Relaxed structures from a DFT study of Ti on Rh's site at the 1/2⟨110⟩ 60° dislocation in Rh (Fm-3m)

They can include metastable forms and reference structures, such as a clean host or a free molecule. Learned potentials proposed many of the starting structures, and made any amorphous part.

The defect in the dipole's cell (Rh629Ti), relaxed in PBEsol with the first 426 atoms held:
630
Lattice="40.6923 0 -0.6684 1.2043 26.2167 0.6924 0 0 8.0214" pbc="T T T"
Rh 39.639 9.877 -0.299
Rh 22.783 5.244 -0.15
Rh 38.204 7.618 -0.202
Rh 35.098 9.699 -0.171
Rh 36.579 11.949 -0.233
Rh 33.828 0.95 -0.06
Rh 30.61 3.037 -0.112
Rh 35.337 3.162 -0.056
Rh 27.461 5.187 -0.125
Rh 32.133 5.243 -0.098
Rh 36.815 5.379 -0.078
Rh 24.398 7.395 -0.107
Rh 29.011 7.377 -0.102
Rh 19.806 7.525 -0.113
Rh 33.62 7.463 -0.122
Rh 25.966 9.565 -0.075
Rh 30.534 9.587 -0.102
Rh 21.406 9.667 -0.066
Rh 32.038 11.811 -0.119
Rh 38.6 1.124 0.007
Rh 40.088 3.338 0.003
Rh 2.021 7.829 0.24
Rh 0.868 5.543 0.703
Rh 36.815 22.917 0.705
Rh 38.303 25.131 0.701
Rh 2.701 1.299 0.774
Rh 40.088 20.876 0.786
Rh 41.566 23.092 0.764
Rh 7.524 1.367 0.937
Rh 4.237 3.482 0.891
Rh 40.325 14.306 0.942
Rh 38.699 18.637 0.91
Rh 12.33 1.321 1.006
Rh 9.119 3.534 1.036
Rh 40.47 7.722 1.049
Rh 38.845 12.043 1.031
Rh 37.264 16.377 1.008
Rh 13.991 3.427 1.091
Rh 5.761 5.64 1.101
Rh 37.373 9.78 1.11
Rh 35.793 14.118 1.095
Rh 25.124 5.201 1.198
Rh 29.797 5.202 1.227
Rh 20.435 5.313 1.179
Rh 34.471 5.305 1.249
Rh 15.682 5.508 1.171
Rh 10.679 5.668 1.161
Rh 22.096 7.448 1.227
Rh 26.704 7.371 1.234
Rh 31.317 7.41 1.23
Rh 35.918 7.533 1.186
Rh 17.535 7.624 1.223
Rh 13.092 7.872 1.235
Rh 32.817 9.634 1.207
Rh 34.31 11.87 1.167
Rh 36.211 1.033 1.312
Rh 32.972 3.09 1.255
Rh 37.709 3.246 1.306
Rh 39.172 5.462 1.281
Rh 8.712 7.89 1.279
Rh 23.683 9.601 1.267
Rh 28.251 9.561 1.252
Rh 19.139 9.757 1.275
Rh 14.644 9.988 1.295
Rh 10.167 10.113 1.344
Rh 16.198 12.118 1.341
Rh 4.257 7.856 1.431
Rh 5.706 10.07 1.444
Rh 7.198 12.293 1.428
Rh 11.697 12.292 1.371
Rh 13.247 14.443 1.402
Rh 8.709 14.504 1.432
Rh 14.805 16.59 1.442
Rh 2.382 25.305 1.436
Rh 2.685 12.212 1.54
Rh 4.172 14.444 1.496
Rh 1.112 16.556 1.548
Rh 5.676 16.668 1.478
Rh 10.244 16.691 1.451
Rh 2.59 18.792 1.498
Rh 7.199 18.879 1.478
Rh 11.812 18.861 1.483
Rh 4.077 21.012 1.474
Rh 13.427 21.012 1.526
Rh 8.749 21.069 1.501
Rh 5.6 23.218 1.488
Rh 7.151 25.407 1.544
Rh 1.209 9.975 1.613
Rh 15.054 23.141 1.586
Rh 10.326 23.24 1.551
Rh 11.919 25.398 1.622
Rh 35.906 25.035 1.999
Rh 0.304 1.219 2.051
Rh 1.797 3.434 2.077
Rh 37.731 20.793 2.1
Rh 39.194 23.009 2.075
Rh 40.692 25.222 2.07
Rh 5.11 1.342 2.204
Rh 40.986 18.722 2.196
Rh 9.931 1.367 2.315
Rh 6.673 3.512 2.323
Rh 3.327 5.594 2.303
Rh 41.111 12.137 2.288
Rh 39.531 16.474 2.272
Rh 36.434 18.532 2.334
Rh 14.732 1.227 2.363
Rh 16.392 3.313 2.441
Rh 11.568 3.517 2.406
Rh 39.639 9.877 2.374
Rh 36.579 11.949 2.441
Rh 38.059 14.212 2.351
Rh 22.783 5.244 2.524
Rh 27.461 5.187 2.549
Rh 18.073 5.403 2.511
Rh 13.223 5.612 2.504
Rh 8.193 5.663 2.482
Rh 38.204 7.618 2.472
Rh 35.098 9.699 2.502
Rh 33.828 0.95 2.613
Rh 30.61 3.037 2.562
Rh 35.337 3.162 2.617
Rh 32.133 5.243 2.576
Rh 36.815 5.379 2.596
Rh 24.398 7.395 2.567
Rh 29.011 7.377 2.572
Rh 19.806 7.525 2.561
Rh 33.62 7.463 2.552
Rh 15.296 7.746 2.563
Rh 10.905 7.923 2.589
Rh 25.966 9.565 2.599
Rh 30.534 9.587 2.572
Rh 21.406 9.667 2.608
Rh 16.886 9.868 2.619
Rh 32.038 11.811 2.554
Rh 38.6 1.124 2.681
Rh 40.088 3.338 2.677
Rh 6.492 7.859 2.666
Rh 7.936 10.096 2.723
Rh 12.404 10.082 2.652
Rh 18.446 12.002 2.666
Rh 13.949 12.223 2.691
Rh 9.446 12.31 2.731
Rh 15.511 14.36 2.73
Rh 4.946 12.263 2.812
Rh 6.442 14.485 2.795
Rh 10.978 14.492 2.751
Rh 3.393 16.621 2.843
Rh 7.96 16.694 2.798
Rh 12.528 16.655 2.783
Rh 4.893 18.845 2.82
Rh 14.114 18.809 2.823
Rh 9.506 18.885 2.816
Rh 1.739 20.95 2.801
Rh 6.413 21.054 2.822
Rh 3.238 23.165 2.794
Rh 4.764 25.371 2.82
Rh 2.021 7.829 2.913
Rh 3.464 10.04 2.855
Rh 1.901 14.385 2.884
Rh 11.086 21.055 2.852
Rh 7.963 23.243 2.859
Rh 12.687 23.206 2.908
Rh 9.538 25.418 2.928
Rh 14.3 25.339 2.979
Rh 2.701 1.299 3.447
Rh 0.868 5.543 3.376
Rh 36.815 22.917 3.379
Rh 41.566 23.092 3.438
Rh 38.303 25.131 3.375
Rh 40.088 20.876 3.459
Rh 7.524 1.367 3.611
Rh 4.237 3.482 3.565
Rh 40.325 14.306 3.616
Rh 38.699 18.637 3.584
Rh 12.33 1.321 3.679
Rh 9.119 3.534 3.71
Rh 40.47 7.722 3.722
Rh 38.845 12.043 3.705
Rh 37.264 16.377 3.682
Rh 13.991 3.427 3.765
Rh 15.682 5.508 3.845
Rh 5.761 5.64 3.775
Rh 10.679 5.668 3.835
Rh 37.373 9.78 3.784
Rh 34.31 11.87 3.84
Rh 35.793 14.118 3.769
Rh 32.972 3.09 3.929
Rh 25.124 5.201 3.871
Rh 29.797 5.202 3.901
Rh 20.435 5.313 3.852
Rh 34.471 5.305 3.923
Rh 22.096 7.448 3.901
Rh 26.704 7.371 3.908
Rh 31.317 7.41 3.904
Rh 35.918 7.533 3.86
Rh 17.535 7.624 3.897
Rh 13.092 7.872 3.909
Rh 23.683 9.601 3.941
Rh 28.251 9.561 3.926
Rh 32.817 9.634 3.881
Rh 19.139 9.757 3.949
Rh 36.211 1.033 3.985
Rh 37.709 3.246 3.98
Rh 39.172 5.462 3.955
Rh 8.712 7.89 3.953
Rh 14.644 9.988 3.969
Rh 10.167 10.113 4.018
Rh 16.198 12.118 4.015
Rh 11.697 12.292 4.044
Rh 4.257 7.856 4.105
Rh 5.706 10.07 4.117
Rh 7.198 12.293 4.102
Rh 13.247 14.443 4.076
Rh 8.709 14.504 4.106
Rh 14.805 16.59 4.116
Rh 10.244 16.691 4.125
Rh 4.077 21.012 4.148
Rh 2.382 25.305 4.11
Rh 2.685 12.212 4.213
Rh 4.172 14.444 4.17
Rh 1.112 16.556 4.222
Rh 5.676 16.668 4.152
Rh 2.59 18.792 4.172
Rh 7.199 18.879 4.152
Rh 11.812 18.861 4.156
Rh 13.427 21.012 4.2
Rh 8.749 21.069 4.175
Rh 5.6 23.218 4.161
Rh 10.326 23.24 4.225
Rh 7.151 25.407 4.217
Rh 1.209 9.975 4.286
Rh 15.054 23.141 4.26
Rh 11.919 25.398 4.295
Rh 0.304 1.219 4.725
Rh 39.194 23.009 4.749
Rh 35.906 25.035 4.672
Rh 40.692 25.222 4.744
Rh 1.797 3.434 4.751
Rh 37.731 20.793 4.774
Rh 5.11 1.342 4.877
Rh 39.531 16.474 4.946
Rh 40.986 18.722 4.87
Rh 14.732 1.227 5.036
Rh 9.931 1.367 4.989
Rh 6.672 3.512 4.996
Rh 3.327 5.594 4.977
Rh 39.639 9.877 5.048
Rh 41.111 12.137 4.962
Rh 38.059 14.212 5.025
Rh 36.434 18.532 5.008
Rh 16.392 3.313 5.115
Rh 11.568 3.517 5.079
Rh 38.204 7.618 5.146
Rh 36.579 11.949 5.114
Rh 30.61 3.037 5.236
Rh 22.783 5.244 5.198
Rh 27.461 5.187 5.223
Rh 32.133 5.243 5.25
Rh 18.073 5.403 5.184
Rh 13.223 5.612 5.177
Rh 8.193 5.663 5.156
Rh 24.398 7.395 5.241
Rh 29.011 7.377 5.246
Rh 19.806 7.525 5.234
Rh 33.62 7.463 5.226
Rh 15.296 7.746 5.237
Rh 30.534 9.587 5.246
Rh 35.098 9.699 5.176
Rh 32.038 11.811 5.228
Rh 33.828 0.95 5.287
Rh 35.337 3.162 5.291
Rh 40.088 3.338 5.35
Rh 36.815 5.379 5.27
Rh 6.492 7.859 5.34
Rh 10.905 7.923 5.263
Rh 25.966 9.565 5.272
Rh 21.406 9.667 5.282
Rh 16.886 9.868 5.293
Rh 12.404 10.082 5.325
Rh 18.446 12.002 5.34
Rh 38.6 1.124 5.354
Rh 7.936 10.096 5.397
Rh 13.949 12.223 5.365
Rh 9.446 12.31 5.404
Rh 15.511 14.36 5.403
Rh 10.978 14.492 5.425
Rh 3.464 10.04 5.529
Rh 4.946 12.263 5.486
Rh 6.442 14.485 5.469
Rh 3.393 16.621 5.517
Rh 7.96 16.694 5.472
Rh 12.528 16.655 5.456
Rh 4.893 18.845 5.494
Rh 14.114 18.809 5.497
Rh 9.506 18.885 5.49
Rh 1.739 20.95 5.475
Rh 6.413 21.054 5.496
Rh 11.086 21.055 5.526
Rh 3.238 23.165 5.468
Rh 7.963 23.243 5.533
Rh 4.764 25.371 5.494
Rh 2.021 7.829 5.587
Rh 1.901 14.385 5.557
Rh 12.687 23.206 5.582
Rh 9.538 25.418 5.602
Rh 14.3 25.339 5.653
Rh 0.868 5.543 6.05
Rh 38.303 25.131 6.049
Rh 2.701 1.299 6.121
Rh 40.088 20.876 6.133
Rh 36.815 22.917 6.052
Rh 41.566 23.092 6.112
Rh 4.237 3.482 6.239
Rh 7.524 1.367 6.284
Rh 40.325 14.306 6.29
Rh 38.699 18.637 6.258
Rh 12.33 1.321 6.353
Rh 13.991 3.427 6.438
Rh 9.119 3.534 6.383
Rh 5.761 5.64 6.449
Rh 40.47 7.722 6.396
Rh 38.845 12.043 6.378
Rh 35.793 14.118 6.442
Rh 37.264 16.377 6.356
Rh 25.124 5.201 6.545
Rh 20.435 5.313 6.526
Rh 15.682 5.508 6.518
Rh 10.679 5.668 6.509
Rh 35.918 7.533 6.533
Rh 37.373 9.78 6.457
Rh 34.31 11.87 6.514
Rh 32.972 3.09 6.603
Rh 29.797 5.202 6.575
Rh 34.471 5.305 6.596
Rh 39.172 5.462 6.629
Rh 22.096 7.448 6.574
Rh 26.704 7.371 6.581
Rh 31.317 7.41 6.577
Rh 17.535 7.624 6.571
Rh 8.712 7.89 6.627
Rh 13.092 7.872 6.583
Rh 23.683 9.601 6.614
Rh 28.251 9.561 6.599
Rh 32.817 9.634 6.554
Rh 19.139 9.757 6.622
Rh 14.644 9.988 6.643
Rh 36.211 1.033 6.659
Rh 37.709 3.246 6.654
Rh 10.167 10.113 6.691
Rh 16.198 12.118 6.689
Rh 11.697 12.292 6.718
Rh 4.257 7.856 6.778
Rh 5.706 10.071 6.791
Rh 7.198 12.293 6.775
Rh 4.172 14.444 6.843
Rh 13.247 14.443 6.75
Rh 8.709 14.504 6.78
Rh 14.805 16.59 6.79
Rh 5.676 16.668 6.826
Rh 10.244 16.691 6.799
Rh 2.59 18.792 6.846
Rh 7.199 18.879 6.826
Rh 11.812 18.861 6.83
Rh 4.077 21.012 6.821
Rh 8.749 21.069 6.848
Rh 5.6 23.218 6.835
Rh 2.382 25.305 6.784
Rh 2.685 12.212 6.887
Rh 1.112 16.556 6.895
Rh 13.427 21.012 6.874
Rh 15.054 23.141 6.934
Rh 10.326 23.24 6.898
Rh 7.151 25.407 6.891
Rh 1.209 9.975 6.96
Rh 11.919 25.398 6.969
Rh 35.906 25.035 7.346
Rh 0.304 1.219 7.398
Rh 1.797 3.434 7.424
Rh 37.731 20.793 7.447
Rh 39.194 23.009 7.422
Rh 40.692 25.222 7.417
Rh 40.986 18.722 7.544
Rh 5.11 1.342 7.551
Rh 41.111 12.137 7.635
Rh 39.531 16.474 7.62
Rh 14.732 1.227 7.71
Rh 9.931 1.367 7.662
Rh 6.672 3.512 7.67
Rh 3.327 5.594 7.651
Rh 38.059 14.212 7.698
Rh 36.434 18.532 7.681
Rh 16.392 3.313 7.788
Rh 11.568 3.517 7.753
Rh 8.193 5.663 7.829
Rh 18.073 5.403 7.858
Rh 13.223 5.612 7.851
Rh 15.296 7.746 7.911
Rh 10.905 7.924 7.936
Rh 6.492 7.859 8.014
Rh 16.886 9.868 7.967
Rh 12.404 10.082 7.999
Rh 18.446 12.002 8.014
Rh 13.949 12.223 8.038
Rh 7.936 10.096 8.07
Rh 9.446 12.31 8.078
Rh 15.511 14.36 8.078
Rh 6.442 14.485 8.143
Rh 10.978 14.492 8.1
Rh 7.96 16.694 8.146
Rh 12.528 16.655 8.131
Rh 1.739 20.95 8.149
Rh 3.238 23.165 8.142
Rh 3.464 10.04 8.202
Rh 4.946 12.263 8.16
Rh 1.901 14.385 8.232
Rh 3.393 16.621 8.191
Rh 4.893 18.845 8.168
Rh 14.114 18.809 8.171
Rh 9.506 18.885 8.164
Rh 6.413 21.054 8.171
Rh 11.086 21.055 8.2
Rh 7.963 23.243 8.207
Rh 4.764 25.371 8.168
Rh 12.687 23.206 8.256
Rh 14.3 25.339 8.327
Rh 9.538 25.418 8.276
Rh 19.525 1.007 -0.281
Rh 29.059 0.848 -0.166
Rh 24.291 0.853 -0.244
Rh 25.885 3.015 -0.174
Rh 21.158 3.115 -0.209
Rh 33.526 14.042 -0.164
Rh 27.502 11.75 -0.057
Rh 29.014 13.963 -0.053
Rh 22.964 11.813 -0.027
Rh 24.514 13.964 0.005
Rh 26.046 16.149 0.031
Rh 23.126 18.39 0.142
Rh 27.494 18.399 0.101
Ti 25.517 20.559 0.213
Rh 30.449 20.615 0.279
Rh 27.069 22.694 0.336
Rh 22.234 22.823 0.284
Rh 23.886 24.929 0.374
Rh 28.713 24.905 0.447
Rh 31.972 22.771 0.491
Rh 33.509 24.956 0.604
Rh 35.345 20.712 0.673
Rh 17.13 1.117 1.041
Rh 26.671 0.837 1.124
Rh 21.911 0.918 1.07
Rh 23.524 3.05 1.142
Rh 18.782 3.206 1.115
Rh 34.19 18.426 1.135
Rh 31.448 0.886 1.23
Rh 28.248 3.013 1.191
Rh 31.265 13.993 1.237
Rh 32.746 16.214 1.193
Rh 25.233 11.762 1.297
Rh 29.768 11.771 1.254
Rh 20.7 11.896 1.32
Rh 26.766 13.943 1.315
Rh 28.27 16.166 1.327
Rh 22.26 14.031 1.358
Rh 17.765 14.255 1.383
Rh 23.807 16.167 1.395
Rh 19.326 16.389 1.43
Rh 29.716 18.398 1.386
Rh 25.298 18.33 1.467
Rh 20.917 18.516 1.488
Rh 16.405 18.731 1.489
Rh 22.975 20.641 1.55
Rh 18.133 20.854 1.538
Rh 28.029 20.594 1.576
Rh 24.642 22.719 1.642
Rh 19.821 22.943 1.607
Rh 29.537 22.74 1.731
Rh 26.28 24.883 1.735
Rh 21.484 25.026 1.689
Rh 16.686 25.248 1.659
Rh 32.895 20.662 1.757
Rh 31.104 24.913 1.852
Rh 34.417 22.823 1.973
Rh 24.292 0.859 2.428
Rh 19.522 1.01 2.391
Rh 35.002 16.279 2.437
Rh 29.059 0.848 2.508
Rh 25.886 3.016 2.499
Rh 21.159 3.112 2.466
Rh 33.526 14.042 2.51
Rh 22.963 11.811 2.647
Rh 27.502 11.751 2.618
Rh 29.014 13.964 2.621
Rh 30.505 16.186 2.605
Rh 31.956 18.396 2.615
Rh 24.513 13.958 2.678
Rh 20.013 14.139 2.709
Rh 26.049 16.117 2.707
Rh 21.568 16.269 2.754
Rh 17.072 16.499 2.775
Rh 23.118 18.381 2.814
Rh 27.491 18.369 2.771
Rh 18.675 18.632 2.826
Rh 25.56 20.571 2.84
Rh 20.497 20.75 2.888
Rh 15.774 20.943 2.872
Rh 17.429 23.052 2.935
Rh 30.481 20.617 2.961
Rh 27.088 22.714 3.008
Rh 22.224 22.822 2.961
Rh 19.08 25.141 3.009
Rh 23.873 24.946 3.059
Rh 28.687 24.886 3.116
Rh 31.984 22.778 3.165
Rh 35.342 20.711 3.348
Rh 33.512 24.959 3.277
Rh 21.911 0.913 3.747
Rh 17.13 1.117 3.715
Rh 26.672 0.836 3.797
Rh 23.524 3.05 3.816
Rh 18.78 3.205 3.789
Rh 34.191 18.425 3.808
Rh 31.447 0.886 3.904
Rh 28.247 3.013 3.865
Rh 29.769 11.772 3.928
Rh 31.266 13.993 3.911
Rh 32.747 16.213 3.867
Rh 25.233 11.761 3.972
Rh 20.7 11.896 3.994
Rh 26.766 13.944 3.992
Rh 22.261 14.032 4.032
Rh 28.276 16.167 4
Rh 17.765 14.254 4.057
Rh 23.809 16.169 4.07
Rh 19.326 16.388 4.104
Rh 25.302 18.333 4.137
Rh 29.719 18.399 4.058
Rh 20.914 18.514 4.161
Rh 16.403 18.73 4.163
Rh 22.987 20.638 4.221
Rh 28.032 20.592 4.241
Rh 18.13 20.854 4.213
Rh 24.645 22.722 4.319
Rh 19.815 22.947 4.282
Rh 16.686 25.248 4.332
Rh 32.893 20.662 4.431
Rh 29.542 22.742 4.407
Rh 26.276 24.884 4.409
Rh 21.474 25.028 4.362
Rh 31.104 24.914 4.524
Rh 34.417 22.824 4.647
Rh 24.293 0.858 5.105
Rh 19.522 1.009 5.068
Rh 21.158 3.113 5.136
Rh 35.002 16.279 5.111
Rh 29.059 0.849 5.181
Rh 25.886 3.016 5.173
Rh 33.526 14.042 5.184
Rh 22.964 11.812 5.321
Rh 27.502 11.752 5.29
Rh 29.014 13.964 5.296
Rh 30.505 16.185 5.28
Rh 31.956 18.393 5.289
Rh 24.512 13.959 5.353
Rh 20.013 14.139 5.383
Rh 26.049 16.125 5.37
Rh 21.567 16.268 5.428
Rh 17.072 16.499 5.449
Rh 23.117 18.381 5.49
Rh 27.49 18.376 5.451
Rh 18.674 18.632 5.501
Rh 20.498 20.749 5.546
Rh 15.774 20.943 5.544
Rh 25.56 20.581 5.612
Rh 30.481 20.615 5.622
Rh 22.224 22.822 5.63
Rh 17.428 23.052 5.61
Rh 27.089 22.721 5.692
Rh 23.869 24.948 5.713
Rh 19.08 25.14 5.684
Rh 31.981 22.777 5.841
Rh 28.688 24.889 5.792
Rh 35.344 20.712 6.02
Rh 33.513 24.958 5.951
Rh 21.911 0.918 6.422
Rh 17.13 1.117 6.389
Rh 26.671 0.837 6.471
Rh 23.524 3.049 6.49
Rh 28.247 3.013 6.539
Rh 18.781 3.205 6.463
Rh 32.746 16.214 6.542
Rh 34.189 18.426 6.483
Rh 31.449 0.886 6.577
Rh 25.233 11.762 6.646
Rh 29.768 11.771 6.602
Rh 31.265 13.992 6.585
Rh 20.7 11.895 6.667
Rh 26.765 13.943 6.667
Rh 22.259 14.031 6.707
Rh 17.765 14.255 6.731
Rh 23.807 16.167 6.746
Rh 28.271 16.168 6.674
Rh 29.716 18.404 6.731
Rh 19.325 16.39 6.778
Rh 25.297 18.316 6.798
Rh 20.918 18.517 6.835
Rh 16.405 18.731 6.837
Rh 22.969 20.643 6.891
Rh 28.024 20.6 6.91
Rh 18.132 20.855 6.889
Rh 24.655 22.716 7.005
Rh 19.82 22.943 6.957
Rh 21.483 25.026 7.036
Rh 16.686 25.248 7.006
Rh 32.892 20.662 7.105
Rh 29.539 22.743 7.08
Rh 26.28 24.883 7.086
Rh 31.107 24.914 7.197
Rh 34.415 22.822 7.322
Rh 35.002 16.279 7.784
Rh 30.502 16.185 7.953
Rh 31.952 18.399 7.965
Rh 20.013 14.139 8.056
Rh 21.566 16.269 8.102
Rh 17.073 16.499 8.123
Rh 18.678 18.634 8.174
Rh 20.531 20.751 8.227
Rh 15.774 20.943 8.219
Rh 17.43 23.052 8.283
Rh 19.081 25.14 8.357
